Relaxed crystal structures

ThGeO4 (I41/amd), relaxed in HSEsol:
{"group": "I4_1/amd", "origin": 2, "cell": {"a": 7.202, "c": 6.493}, "sites": [["Th", "4a", 0, 0.75, 0.125], ["Ge", "4b", 0, 0.25, 0.375], ["O", "16h", 0, 0.0683, 0.1974]]}

GeSiO4 (C2/c), relaxed in HSEsol:
{"group": "C2/c", "cell": {"a": 7.223, "b": 12.604, "c": 7.427, "beta": 120.95}, "sites": [["Si", "8f", 0.1341, 0.1079, 0.0694], ["Ge", "8f", 0.5087, 0.1586, 0.5413], ["O", "4a", 0, 0, 0], ["O", "4e", 0.5, 0.1046, 0.75], ["O", "8f", 0.244, 0.1303, 0.9309], ["O", "8f", 0.3123, 0.0991, 0.3154], ["O", "8f", 0.031, 0.2053, 0.4721]]}

CaSO4 (Cmcm), relaxed in HSEsol:
{"group": "Cmcm", "cell": {"a": 6.962, "b": 6.161, "c": 6.97}, "sites": [["Ca", "4c", 0, 0.6495, 0.25], ["S", "4c", 0, 0.1541, 0.25], ["O", "8g", 0.1699, 0.013, 0.25], ["O", "8f", 0, 0.2973, 0.0816]]}

ThGeO4 (P21/c), relaxed in HSE06:
{"group": "P2_1/n", "cell": {"a": 6.879, "b": 7.073, "c": 6.761, "beta": 106.29}, "sites": [["Th", "4e", 0.2809, 0.1466, 0.0919], ["Ge", "4e", 0.2986, 0.1596, 0.61], ["O", "4e", 0.2584, 0.9899, 0.4149], ["O", "4e", 0.3963, 0.3477, 0.501], ["O", "4e", 0.4824, 0.1068, 0.8415], ["O", "4e", 0.1115, 0.2142, 0.7295]]}
